Relaxed point defects in SrTa4O11 (P6322)

Each is one defect in a periodic cell, named by the atoms that it adds and removes. Nearby atoms may have rearranged, and its site needn't be the most stable one. Unless it was free, the lattice is the bulk crystal's, which may come from another functional.

O in place of one Ta atom (O67Sr6Ta23, charge -5), loosely relaxed in r2SCAN:
96
Lattice="9.3949 5.4242 0 0 10.8483 0 0 0 12.356" pbc="T T T"
Ta 1.082 1.743 0.034
Ta 4.315 3.458 0.047
Ta 1.006 5.404 0.024
Ta 7.065 5.423 0.012
O 4.888 5.461 0.014
Ta 4.298 7.594 0.006
Ta 7.317 8.919 0.003
O 7.639 10.844 0.048
Ta 7.286 12.82 0.037
O 8.486 6.827 0.087
O 5.454 9.263 0.051
O 2.586 4.465 0.154
O 0.111 3.614 0.41
O 3.038 9.03 0.547
O 6.278 3.686 0.642
O 0.661 5.764 1.946
O 1.529 1.876 1.95
O 4.052 3.176 1.986
O 6.972 5.783 1.991
O 4.688 7.353 1.953
O 0.86 8.519 1.954
O 7.239 8.528 1.959
O 7.751 12.766 1.984
O 4.029 11.2 2.233
Sr 3.145 9.101 2.999
Ta 3.216 12.568 3.01
Sr 0.052 3.594 3.061
Sr 6.254 3.616 3.121
Ta 6.282 7.232 3.068
Ta 9.376 12.651 3.073
O 2.135 3.09 4.333
O 5.666 5.75 4.292
O 1.562 7.434 4.289
O 7.868 7.447 4.288
O 5.288 8.498 4.266
O 8.788 11.149 4.301
O 2.433 11.201 4.317
O 4.707 12.917 4.345
O 8.404 13.909 4.294
O 6.265 3.627 5.786
O 3.129 9.031 5.752
O 9.38 9.027 5.805
O 3.852 6.668 6.134
O 0.755 1.332 6.23
Ta 2.012 3.456 6.182
O 3.914 4.053 6.234
O 1.558 5.406 6.223
Ta 5.359 5.426 6.191
O 7.873 5.417 6.183
Ta 2.017 7.357 6.199
Ta 8.271 7.357 6.194
Ta 5.153 8.947 6.156
O 0.758 9.501 6.169
O 7.033 9.539 6.188
Ta 2.223 10.84 6.186
Ta 8.523 10.846 6.213
O 4.719 10.862 6.2
O 7.039 12.198 6.215
Ta 5.128 12.815 6.213
Ta 8.276 14.324 6.199
O 6.258 7.229 6.55
O 0.001 7.225 6.619
O 3.129 12.638 6.632
O 4.682 8.681 7.973
O 1.587 3.367 8.133
O 5.68 5.124 8.084
O 2.164 7.789 8.069
O 8.384 7.772 8.092
O 2.451 10.519 8.089
O 8.788 10.494 8.111
O 5.298 13.235 8.11
O 7.878 14.267 8.096
Ta 0.025 3.554 9.33
Ta 6.284 3.629 9.316
Sr 0.014 7.195 9.312
Sr 6.248 7.259 9.294
Ta 3.188 9.113 9.307
Sr 3.19 12.619 9.42
O 4.597 10.48 9.724
O 0.81 2.168 10.414
O 4.695 3.556 10.427
O 0.725 5.012 10.445
O 6.986 5.09 10.41
O 4.054 7.728 10.401
O 1.497 8.831 10.4
O 7.792 8.911 10.434
O 7.215 13.181 10.412
O 3.432 10.523 10.661
O 6.276 7.211 11.805
O 2.911 2.134 11.918
O 9.379 12.567 11.91
O 2.327 6.918 12.285
Ta 1.166 8.783 12.318
O 1.253 10.754 12.332
O 5.433 12.52 12.276
O 8.508 14.782 12.336

O in place of one Ta atom (O67Sr6Ta23, charge +2, atomic moments summing to 0.9 μB), loosely relaxed in r2SCAN:
96
Lattice="9.3949 5.4242 0 0 10.8483 0 0 0 12.356" pbc="T T T"
Ta 1.122 1.821 0.009
O 8.518 6.857 0.004
Ta 1.032 9.002 0.014
O 1.436 10.835 0.115
O 0.067 3.581 0.4
O 2.838 8.415 0.412
O 6.337 3.659 0.574
O 4.758 7.343 1.84
O 1.575 2.102 1.895
O 4.089 3.23 1.919
O 0.623 5.78 1.897
O 6.98 5.798 1.927
O 0.788 8.58 1.931
O 7.163 8.588 1.865
O 7.749 12.772 1.92
Sr 3.099 8.727 2.953
Ta 3.111 2.169 3.134
Sr 6.314 3.661 3.123
Ta 6.303 7.208 3.096
Sr 9.343 9.091 3.103
Ta 9.295 12.661 3.064
O 3.401 11.058 3.157
O 1.556 7.367 4.233
O 7.874 7.451 4.234
O 5.282 8.473 4.221
O 2.356 11.319 4.189
O 2.134 3.291 4.282
O 5.645 5.766 4.271
O 8.741 11.191 4.272
O 4.674 13.071 4.345
O 8.432 13.937 4.294
O 3.118 9.069 5.662
O 6.293 3.665 5.821
O 9.392 9.045 5.76
O 0.897 1.395 6.149
O 8.054 5.465 6.133
O 3.874 6.841 6.142
Ta 1.94 7.395 6.09
Ta 5.137 8.876 6.117
O 7.015 9.483 6.15
O 4.599 10.847 6.148
O 3.83 4.17 6.232
Ta 5.27 5.437 6.174
O 1.532 5.451 6.223
Ta 8.305 7.379 6.158
O 0.881 9.47 6.243
Ta 8.487 10.845 6.186
O 6.961 12.081 6.184
Ta 5.185 12.798 6.207
Ta 8.338 14.428 6.181
Ta 1.975 3.496 6.269
Ta 2.373 10.852 6.302
O 6.281 7.201 6.548
O 9.351 12.674 6.59
O 3.174 1.848 6.653
O 4.681 8.799 8.038
O 5.668 5.131 8.058
O 2.14 7.683 8.099
O 8.452 7.749 8.061
O 8.759 10.485 8.084
O 5.326 13.232 8.098
O 7.898 14.309 8.078
O 1.613 3.432 8.154
O 2.587 10.512 8.182
Ta 6.323 3.679 9.225
Sr 6.276 7.265 9.215
Ta 3.084 8.833 9.205
Ta 9.377 9.006 9.274
Sr 9.366 12.629 9.251
Sr 3.164 1.859 9.358
O 0.87 2.267 10.449
O 4.733 3.497 10.403
O 0.607 5.058 10.433
O 6.923 5.137 10.411
O 4.014 7.614 10.384
O 1.575 8.948 10.446
O 7.781 8.873 10.414
O 7.256 13.229 10.426
O 4.135 10.449 10.473
O 4.448 10.421 11.77
O 2.962 2.168 11.934
O 0.1 7.239 11.913
O 6.256 7.312 11.903
O 5.266 9.339 12.093
Ta 4.434 3.369 12.297
O 2.566 4.572 12.3
Ta 0.65 5.419 12.344
O 4.944 5.37 12.307
Ta 7.087 5.448 12.342
O 2.584 6.047 12.326
Ta 4.292 7.238 12.317
Ta 7.5 8.83 12.347
O 7.845 10.826 12.338
O 5.491 12.459 12.327
Ta 7.34 12.862 12.336
O 8.511 14.885 12.274

O in place of one Ta atom (O67Sr6Ta23, charge +4, atomic moments summing to 0.9 μB), loosely relaxed in r2SCAN:
96
Lattice="9.3949 5.4242 0 0 10.8483 0 0 0 12.356" pbc="T T T"
Ta 1.056 9.008 0.027
O 1.419 10.838 0.134
O 5.459 12.388 0.083
O 0.055 3.567 0.41
O 2.862 8.433 0.418
O 6.274 14.392 0.509
O 4.748 7.32 1.841
O 1.584 2.083 1.898
O 4.053 3.429 1.921
O 6.935 5.746 1.895
O 0.642 5.775 1.882
O 7.164 8.544 1.857
O 0.818 8.58 1.939
O 7.787 12.781 1.905
Sr 3.122 8.691 2.963
Ta 3.088 2.363 3.086
Ta 6.308 7.178 3.106
Sr 9.297 9.094 3.103
Ta 9.32 12.651 3.066
Sr 6.338 14.474 3.111
O 3.382 11.123 3.267
O 2.358 11.346 4.131
O 2.132 3.423 4.245
O 1.58 7.344 4.236
O 7.874 7.415 4.228
O 5.284 8.453 4.21
O 5.643 5.738 4.261
O 8.745 11.19 4.27
O 4.648 12.996 4.276
O 8.456 13.931 4.289
O 3.108 9.071 5.658
O 6.279 3.635 5.786
O 9.387 9.03 5.754
O 0.892 1.366 6.128
O 8.034 5.437 6.14
O 3.872 6.828 6.139
Ta 1.938 7.374 6.091
Ta 5.138 8.86 6.115
O 7.003 9.475 6.133
O 4.573 10.839 6.149
O 3.836 4.132 6.206
O 1.541 5.441 6.248
Ta 5.264 5.424 6.159
Ta 8.308 7.35 6.158
Ta 8.467 10.835 6.175
O 6.946 12.073 6.168
Ta 5.169 12.793 6.2
Ta 8.327 14.403 6.171
Ta 1.959 3.497 6.286
O 0.877 9.458 6.266
Ta 2.364 10.818 6.385
O 6.276 7.187 6.542
O 3.15 1.83 6.613
O 9.351 12.66 6.59
O 5.657 5.103 8.048
O 4.674 8.813 8.036
O 2.163 7.663 8.125
O 8.449 7.737 8.055
O 8.746 10.474 8.078
O 5.301 13.212 8.078
O 7.881 14.277 8.076
O 1.606 3.425 8.153
O 2.569 10.526 8.238
Ta 6.316 3.663 9.192
Sr 6.274 7.248 9.2
Ta 3.089 8.819 9.205
Sr 9.367 12.62 9.237
Ta 9.349 9.015 9.255
Sr 3.149 1.865 9.355
O 4.721 3.458 10.399
O 0.584 5.051 10.43
O 6.901 5.104 10.409
O 4.071 7.723 10.438
O 7.77 8.86 10.418
O 7.225 13.184 10.43
O 0.862 2.26 10.452
O 1.602 8.971 10.465
O 4.489 10.591 10.515
O 4.601 10.644 11.823
O 2.947 2.15 11.95
O 0.106 7.247 11.911
O 6.214 7.345 11.914
O 2.556 4.571 12.24
Ta 1.079 1.82 12.33
Ta 4.372 3.394 12.253
Ta 0.638 5.404 12.336
O 4.94 5.355 12.286
Ta 7.076 5.43 12.328
O 2.573 6.038 12.253
O 8.487 6.831 12.334
Ta 4.279 7.204 12.341
Ta 7.482 8.833 12.342
O 5.344 9.617 12.344
O 7.865 10.835 12.33
Ta 7.434 12.856 12.312
O 8.478 14.842 12.313

O in place of one Ta atom (O67Sr6Ta23, charge -2, atomic moments summing to 0.9 μB), loosely relaxed in r2SCAN:
96
Lattice="9.3949 5.4242 0 0 10.8483 0 0 0 12.356" pbc="T T T"
Ta 1.158 1.763 0
Ta 4.12 3.531 0.013
Ta 0.838 5.439 0
Ta 7.018 5.417 0
O 4.794 5.468 -0.001
O 4.908 10.837 -0.001
O 7.998 10.837 0.013
Ta 7.532 12.885 0.011
O 8.474 14.814 0.026
O 2.431 4.371 0.079
O 5.582 12.015 0.069
O 0.118 3.544 0.421
O 6.17 14.352 0.389
O 3.118 9.016 0.468
O 1.54 1.911 1.904
O 4.062 3.122 1.905
O 6.864 5.742 1.917
O 0.624 5.765 1.919
O 4.687 7.439 1.904
O 0.904 8.496 1.905
O 7.231 8.527 1.909
O 7.786 12.811 1.923
O 3.991 11.17 2.225
Sr 3.129 9.078 3.047
Ta 3.192 12.546 3.024
Sr 0.045 3.592 3.105
Ta 0.01 7.226 3.127
Ta 6.246 7.244 3.081
Sr 6.233 14.443 3.08
O 2.138 3.105 4.304
O 5.655 5.756 4.258
O 1.562 7.442 4.255
O 7.843 7.439 4.259
O 5.283 8.486 4.257
O 2.401 11.2 4.286
O 8.768 11.159 4.274
O 4.69 12.916 4.309
O 8.383 13.904 4.264
O 3.095 9.043 5.738
O 9.377 9.045 5.778
O 6.248 14.451 5.756
Ta 2.034 3.505 6.136
O 3.919 6.756 6.136
O 0.702 9.522 6.142
O 0.695 1.311 6.209
O 3.924 4.086 6.21
O 1.612 5.424 6.177
Ta 5.403 5.424 6.178
O 7.774 5.424 6.179
Ta 2.03 7.348 6.213
Ta 8.247 7.387 6.178
Ta 5.099 8.91 6.173
O 7.011 9.498 6.169
O 4.701 10.846 6.169
Ta 8.462 10.844 6.188
Ta 2.166 10.852 6.172
O 6.997 12.167 6.193
Ta 5.098 12.788 6.177
Ta 8.25 14.323 6.183
O 3.099 1.8 6.605
O 6.249 7.238 6.601
O 9.37 12.644 6.577
O 2.134 7.739 8.042
O 4.696 8.787 8.042
O 1.579 3.402 8.098
O 5.646 5.094 8.097
O 8.395 7.784 8.091
O 2.404 10.498 8.057
O 8.771 10.514 8.083
O 5.267 13.208 8.099
O 7.829 14.254 8.094
Sr 0.02 7.239 9.232
Ta 0.04 3.592 9.251
Ta 6.223 3.602 9.278
Sr 6.245 7.256 9.276
Ta 3.185 9.153 9.316
Sr 3.128 12.626 9.318
O 3.943 10.534 10.154
O 0.889 2.28 10.438
O 0.648 5.066 10.432
O 6.863 5.099 10.439
O 4.091 7.747 10.444
O 1.553 8.872 10.422
O 7.806 8.874 10.431
O 7.178 13.15 10.44
O 4.659 3.45 10.453
O 3.033 1.961 11.913
O 0.035 7.268 11.859
O 6.21 7.365 11.968
O 2.293 6.824 12.302
O 8.48 6.822 12.334
Ta 4.169 7.429 12.346
Ta 7.58 8.832 12.349
O 5.602 9.637 12.263
O 1.274 10.773 12.331
Ta 1.235 8.865 12.352

O in place of one Ta atom (O67Sr6Ta23, charge -4, atomic moments summing to 0.8 μB), loosely relaxed in r2SCAN:
96
Lattice="9.3949 5.4242 0 0 10.8483 0 0 0 12.356" pbc="T T T"
Ta 1.083 1.739 0.036
Ta 4.308 3.456 0.043
Ta 1.001 5.402 0.015
Ta 7.069 5.418 0.008
O 4.891 5.462 0.016
Ta 4.312 7.579 0.02
Ta 7.329 8.903 0.006
Ta 7.268 12.794 0.024
O 2.587 4.463 0.104
O 8.488 6.826 0.083
O 5.464 9.254 0.054
O 7.623 10.835 0.054
O 0.117 3.621 0.411
O 3.055 9.078 0.451
O 6.275 3.67 0.617
O 1.525 1.87 1.947
O 0.659 5.766 1.939
O 0.895 8.514 1.94
O 4.048 3.18 1.978
O 6.944 5.78 1.982
O 4.68 7.379 1.953
O 7.242 8.515 1.959
O 7.761 12.784 1.976
O 4.014 11.213 2.207
Sr 3.147 9.11 2.985
Ta 3.214 12.579 3.01
Sr 0.047 3.598 3.062
Sr 6.259 3.621 3.126
Ta 6.286 7.23 3.078
Ta 9.368 12.648 3.055
O 2.125 3.097 4.333
O 5.668 5.749 4.294
O 1.58 7.448 4.274
O 7.864 7.448 4.293
O 5.277 8.494 4.271
O 2.455 11.194 4.34
O 8.8 11.163 4.292
O 4.704 12.917 4.345
O 8.425 13.92 4.295
O 6.272 3.626 5.79
O 3.134 9.035 5.771
O 9.376 9.028 5.801
O 3.858 6.686 6.138
O 0.771 1.329 6.25
Ta 2.011 3.465 6.172
O 3.914 4.062 6.234
O 1.565 5.414 6.204
Ta 5.358 5.425 6.189
O 7.888 5.417 6.181
Ta 2.012 7.354 6.152
Ta 8.282 7.353 6.196
Ta 5.156 8.935 6.159
O 0.785 9.507 6.225
O 7.023 9.542 6.18
Ta 2.256 10.849 6.2
Ta 8.516 10.847 6.204
O 4.709 10.86 6.211
O 7.037 12.193 6.207
Ta 5.136 12.811 6.21
Ta 8.288 14.333 6.198
O 0.008 7.228 6.609
O 6.263 7.225 6.559
O 3.131 12.651 6.644
O 4.678 8.683 7.993
O 1.574 3.394 8.131
O 5.681 5.115 8.082
O 2.161 7.763 8.079
O 8.379 7.776 8.091
O 8.773 10.504 8.098
O 5.286 13.216 8.119
O 7.868 14.252 8.091
O 2.557 10.54 8.157
Ta 0.007 3.567 9.326
Ta 6.281 3.626 9.307
Sr 6.258 7.236 9.282
Ta 3.119 9.001 9.259
Sr 9.371 12.605 9.3
Sr 3.13 1.888 9.385
O 4.579 10.436 9.939
O 0.811 2.197 10.411
O 4.692 3.545 10.425
O 0.704 5.029 10.44
O 6.973 5.081 10.41
O 4.06 7.745 10.403
O 1.484 8.803 10.377
O 7.774 8.915 10.429
O 7.206 13.174 10.42
O 3.489 10.496 10.74
O 6.277 7.207 11.804
O 2.915 2.116 11.905
O 9.38 12.561 11.908
O 2.326 6.94 12.334
Ta 1.138 8.782 12.317
O 1.263 10.758 12.284
O 5.42 12.495 12.284
O 8.52 14.798 12.336

Sr in place of one O atom (O65Sr7Ta24, charge +2), loosely relaxed in r2SCAN:
96
Lattice="9.3949 5.4242 0 0 10.8483 0 0 0 12.356" pbc="T T T"
O 2.2 3.974 0.006
O 4.453 5.459 0.023
O 8.653 7.02 0.035
O 5.609 11.935 0.02
O 6.323 14.483 0.347
O 3.139 9.025 0.496
O 1.61 2.005 1.897
O 4.149 3.089 1.867
O 0.597 5.689 1.904
O 6.968 5.817 1.862
O 4.719 7.421 1.909
O 0.878 8.475 1.89
O 7.675 12.695 1.932
O 7.272 8.667 1.959
O 3.949 11.142 1.972
Sr 0.133 3.546 3.139
Sr 6.294 3.729 3.05
Ta 0.007 7.203 3.058
Ta 6.301 7.228 3.057
Sr 3.044 8.964 3.075
Sr 6.272 10.827 3.113
Ta 3.173 12.647 3.063
O 5.667 5.826 4.241
O 1.545 7.345 4.238
O 5.371 8.659 4.165
O 8.62 11.116 4.188
O 2.548 11.178 4.225
O 4.865 12.752 4.169
O 8.424 13.888 4.225
O 2.284 3.059 4.27
O 7.877 7.439 4.251
O 0.055 3.602 5.731
O 6.271 3.621 5.697
O 3.147 9.014 5.684
O 0.776 1.26 6.139
O 1.637 5.426 6.149
O 3.95 6.782 6.138
O 0.801 9.451 6.128
O 7.042 9.539 6.12
Ta 2.258 10.829 6.14
O 4.745 10.839 6.109
O 7.047 12.197 6.143
Ta 8.286 14.3 6.145
Ta 2.076 3.514 6.185
O 3.964 4.077 6.168
Ta 5.43 5.439 6.175
O 7.838 5.4 6.15
Ta 8.325 7.329 6.158
Ta 2.027 7.365 6.166
Ta 5.147 8.895 6.162
Ta 8.523 10.817 6.18
Ta 5.16 12.812 6.174
O 0.009 7.198 6.566
O 6.301 7.249 6.569
O 3.162 12.64 6.562
O 8.462 7.772 8.049
O 2.546 10.492 8.042
O 1.624 3.408 8.064
O 5.675 5.093 8.074
O 2.188 7.75 8.06
O 4.737 8.848 8.052
O 8.796 10.488 8.058
O 5.328 13.199 8.065
O 7.854 14.25 8.058
Sr 0.008 7.229 9.247
Ta 3.148 9.028 9.234
Sr 3.18 12.636 9.247
Ta 0.033 3.599 9.258
Sr 6.282 7.237 9.251
Ta 6.293 14.472 9.259
O 1.003 2.309 10.401
O 4.71 3.463 10.448
O 0.646 5.085 10.4
O 6.973 5.073 10.431
O 4.089 7.755 10.419
O 7.832 8.84 10.407
O 1.559 8.871 10.407
O 3.806 10.481 10.416
O 7.198 13.148 10.432
O 6.276 7.14 11.908
O 3.267 12.683 11.924
O 9.319 12.721 11.927
Ta 1.234 2.074 12.318
Ta 4.223 3.597 12.341
Ta 0.764 5.42 12.33
Ta 7.321 5.424 12.318
O 2.267 6.861 12.333
Ta 4.266 7.406 12.337
Ta 7.487 8.776 12.322
Ta 1.196 8.873 12.313
O 8.025 10.729 12.35
Ta 3.966 10.793 12.318
Ta 7.315 12.677 12.317
O 8.838 15.185 12.344
O 5.474 9.376 12.352
O 1.751 10.879 12.352

Sr in place of one O atom (O65Sr7Ta24, charge +4), loosely relaxed in r2SCAN:
96
Lattice="9.3949 5.4242 0 0 10.8483 0 0 0 12.356" pbc="T T T"
O 2.173 3.954 0.045
O 8.098 10.698 0.004
O 8.942 7.903 0.383
O 3.056 9.003 0.422
O 6.296 14.363 0.357
O 4.173 3.076 1.844
O 0.615 5.648 1.831
O 6.976 5.859 1.839
O 0.862 8.463 1.826
O 1.686 1.981 1.891
O 4.682 7.413 1.877
O 7.686 12.667 1.907
O 7.092 8.796 1.978
O 3.951 11.116 1.95
Sr 0.112 3.478 3.08
Sr 6.31 3.729 3.081
Ta 0.004 7.172 3.067
Ta 6.266 7.256 3.067
Sr 3.03 8.954 3.067
Ta 3.194 12.631 3.101
Sr 6.273 10.83 3.318
O 5.641 5.828 4.227
O 1.549 7.334 4.218
O 7.854 7.437 4.223
O 5.323 8.627 4.187
O 8.674 11.093 4.165
O 2.562 11.164 4.23
O 4.873 12.767 4.171
O 8.437 13.856 4.202
O 2.276 3.044 4.264
O 0.056 3.577 5.713
O 3.138 9.014 5.706
O 6.262 14.456 5.687
O 0.748 1.251 6.136
O 7.812 5.394 6.129
Ta 8.29 7.332 6.14
O 0.774 9.439 6.112
O 7.073 9.504 6.096
Ta 2.207 10.817 6.142
O 4.809 10.831 6.081
O 7.074 12.192 6.104
Ta 8.266 14.281 6.14
Ta 2.071 3.492 6.184
O 3.949 4.062 6.169
O 1.592 5.408 6.152
Ta 5.411 5.428 6.163
O 3.924 6.756 6.152
Ta 2.025 7.355 6.162
Ta 5.141 8.898 6.178
Ta 8.567 10.796 6.182
Ta 5.167 12.794 6.181
O 0.01 7.19 6.568
O 6.28 7.24 6.581
O 3.161 12.614 6.558
O 2.526 10.476 8.039
O 1.608 3.391 8.076
O 5.66 5.054 8.062
O 2.172 7.747 8.068
O 8.458 7.762 8.054
O 4.726 8.859 8.065
O 8.794 10.475 8.075
O 5.334 13.156 8.072
O 7.85 14.233 8.054
Ta 0.012 3.574 9.246
Sr 0.002 7.222 9.222
Sr 6.288 7.214 9.214
Ta 3.133 9.017 9.225
Sr 3.176 12.621 9.216
Ta 6.281 14.447 9.236
O 0.97 2.277 10.441
O 6.922 5.065 10.405
O 4.114 7.744 10.405
O 7.811 8.855 10.437
O 3.762 10.476 10.429
O 4.71 3.442 10.467
O 0.643 5.051 10.465
O 1.545 8.861 10.458
O 7.218 13.147 10.466
O 6.391 7.144 11.932
O 3.342 12.675 11.916
O 9.359 12.791 11.945
Ta 1.34 1.985 12.316
Ta 4.202 3.593 12.349
Ta 7.021 5.286 12.323
Ta 0.983 5.599 12.293
O 2.458 6.692 12.273
Ta 4.332 7.436 12.312
Ta 7.327 8.925 12.322
Ta 1.06 9.035 12.317
O 5.378 9.302 12.287
Ta 3.958 10.771 12.325
O 1.746 10.941 12.332
O 5.66 11.781 12.343
Ta 7.326 12.57 12.313
O 8.79 15.483 12.343
O 4.693 5.448 12.351

Sr in place of one O atom (O65Sr7Ta24, charge +3, atomic moments summing to 0.6 μB), loosely relaxed in r2SCAN:
96
Lattice="9.3949 5.4242 0 0 10.8483 0 0 0 12.356" pbc="T T T"
O 2.158 3.953 0.03
O 4.419 5.46 0.027
O 8.046 10.705 0.007
O 5.624 11.907 0.018
O 8.659 7.073 0.069
O 6.326 14.483 0.34
O 3.136 9.029 0.468
O 1.601 2.014 1.893
O 4.154 3.076 1.856
O 0.587 5.668 1.888
O 6.953 5.821 1.854
O 4.728 7.445 1.89
O 0.891 8.455 1.874
O 7.28 8.68 1.948
O 7.68 12.695 1.926
O 3.939 11.137 1.958
Sr 6.296 3.729 3.053
Ta 0.007 7.199 3.066
Ta 6.3 7.232 3.067
Sr 3.045 8.963 3.078
Ta 3.175 12.65 3.071
Sr 0.134 3.543 3.164
Sr 6.274 10.836 3.152
O 5.663 5.831 4.236
O 1.548 7.337 4.234
O 7.875 7.439 4.249
O 5.371 8.657 4.163
O 8.63 11.115 4.188
O 2.546 11.18 4.22
O 4.858 12.754 4.167
O 8.432 13.883 4.219
O 2.288 3.061 4.271
O 0.057 3.601 5.735
O 6.272 3.62 5.691
O 3.146 9.015 5.681
O 0.772 1.254 6.138
O 7.833 5.399 6.146
O 3.954 6.787 6.139
O 0.801 9.448 6.125
O 7.041 9.541 6.118
Ta 2.257 10.829 6.137
O 4.743 10.839 6.103
O 7.048 12.198 6.136
Ta 8.287 14.298 6.145
Ta 2.08 3.517 6.188
O 3.968 4.075 6.172
O 1.643 5.425 6.154
Ta 5.433 5.439 6.176
Ta 8.325 7.325 6.158
Ta 2.029 7.365 6.164
Ta 5.145 8.894 6.163
Ta 8.52 10.816 6.183
Ta 5.159 12.814 6.177
O 0.01 7.195 6.566
O 6.302 7.25 6.572
O 3.161 12.64 6.564
O 2.543 10.492 8.043
O 1.625 3.406 8.071
O 5.677 5.09 8.076
O 2.188 7.749 8.062
O 8.463 7.769 8.055
O 4.738 8.852 8.055
O 8.795 10.488 8.066
O 5.332 13.197 8.068
O 7.854 14.251 8.058
Ta 0.033 3.595 9.245
Sr 0.003 7.229 9.234
Sr 6.281 7.232 9.238
Ta 3.147 9.028 9.219
Sr 3.184 12.638 9.237
Ta 6.295 14.472 9.255
O 0.998 2.322 10.428
O 0.632 5.074 10.429
O 6.971 5.075 10.441
O 4.089 7.757 10.424
O 7.845 8.829 10.43
O 1.559 8.869 10.415
O 3.799 10.48 10.423
O 7.202 13.15 10.441
O 4.711 3.462 10.458
O 6.265 7.133 11.904
O 3.279 12.676 11.919
O 9.319 12.737 11.925
Ta 1.256 1.972 12.317
Ta 4.22 3.602 12.342
Ta 7.319 5.423 12.321
Ta 0.838 5.49 12.322
O 2.263 6.857 12.317
Ta 4.272 7.406 12.33
Ta 7.39 8.806 12.314
Ta 1.183 8.876 12.308
O 5.477 9.369 12.324
Ta 3.974 10.802 12.314
O 1.75 10.893 12.339
Ta 7.315 12.67 12.319
O 8.859 15.224 12.35

Sr in place of one Ta atom (O66Sr7Ta23, charge -3), loosely relaxed in r2SCAN:
96
Lattice="9.3949 5.4242 0 0 10.8483 0 0 0 12.356" pbc="T T T"
Ta 4.331 3.51 0
Ta 1.017 5.398 0.001
Ta 4.326 7.462 0
O 7.58 10.849 0.017
Sr 3.99 10.918 0
Ta 7.377 12.871 0.017
O 8.555 6.771 0.066
O 5.477 9.173 0.056
O 2.581 4.428 0.16
O 0.092 3.609 0.377
O 6.311 3.709 0.594
O 3.044 8.906 0.623
O 1.588 1.916 1.88
O 4.082 3.096 1.918
O 0.636 5.755 1.903
O 0.856 8.507 1.938
O 7.269 8.502 1.928
O 7.759 12.78 1.944
O 6.985 5.777 1.958
O 4.7 7.321 1.952
O 4.032 11.161 2.346
Sr 0.05 3.586 3.061
Sr 6.254 3.618 3.103
Ta 6.297 7.219 3.063
Sr 3.118 9.026 3.099
Ta 3.192 12.601 3.074
Ta 9.366 12.627 3.08
O 2.141 3.091 4.307
O 5.675 5.749 4.275
O 1.551 7.408 4.258
O 7.874 7.442 4.276
O 5.306 8.492 4.257
O 8.769 11.133 4.269
O 2.37 11.213 4.291
O 4.691 12.948 4.341
O 8.384 13.888 4.264
O 3.112 9.039 5.729
O 9.389 9.034 5.786
O 6.254 14.456 5.774
O 3.897 6.738 6.126
Ta 5.131 8.915 6.144
O 0.73 9.498 6.109
O 0.714 1.31 6.234
Ta 2.028 3.498 6.17
O 3.907 4.095 6.229
O 1.588 5.419 6.183
Ta 5.39 5.425 6.179
O 7.817 5.419 6.168
Ta 2.019 7.356 6.179
Ta 8.259 7.372 6.181
O 7.028 9.504 6.178
Ta 2.179 10.849 6.171
O 4.714 10.846 6.171
Ta 8.497 10.837 6.189
O 7.018 12.164 6.185
Ta 5.131 12.783 6.207
Ta 8.267 14.324 6.168
O 3.115 1.8 6.619
O 6.254 7.232 6.579
O 9.381 12.639 6.576
O 2.136 7.753 8.038
O 4.694 8.756 8.016
O 2.374 10.483 8.048
O 1.567 3.41 8.097
O 5.684 5.107 8.079
O 8.384 7.782 8.088
O 8.773 10.511 8.094
O 5.303 13.207 8.1
O 7.879 14.257 8.069
Sr 3.126 1.839 9.271
Sr 0.036 7.211 9.273
Sr 6.254 7.236 9.272
Ta 9.394 9.004 9.289
Ta 3.176 9.097 9.266
Ta 6.3 14.471 9.283
O 3.97 10.547 10.036
O 0.815 2.196 10.389
O 4.698 3.564 10.399
O 0.703 5.021 10.44
O 6.995 5.075 10.407
O 4.083 7.754 10.425
O 1.578 8.878 10.427
O 7.784 8.904 10.424
O 7.258 13.197 10.397
O 2.941 2.138 11.819
O 6.328 7.187 11.812
O -0.001 7.145 11.896
O 2.336 6.878 12.224
O 5.499 12.595 12.23
Ta 1.069 1.783 12.341
Ta 7.115 5.421 12.349
O 4.871 5.469 12.347
Ta 1.163 8.761 12.347
Ta 7.378 8.912 12.346
O 1.396 10.769 12.323
O 8.573 14.798 12.32
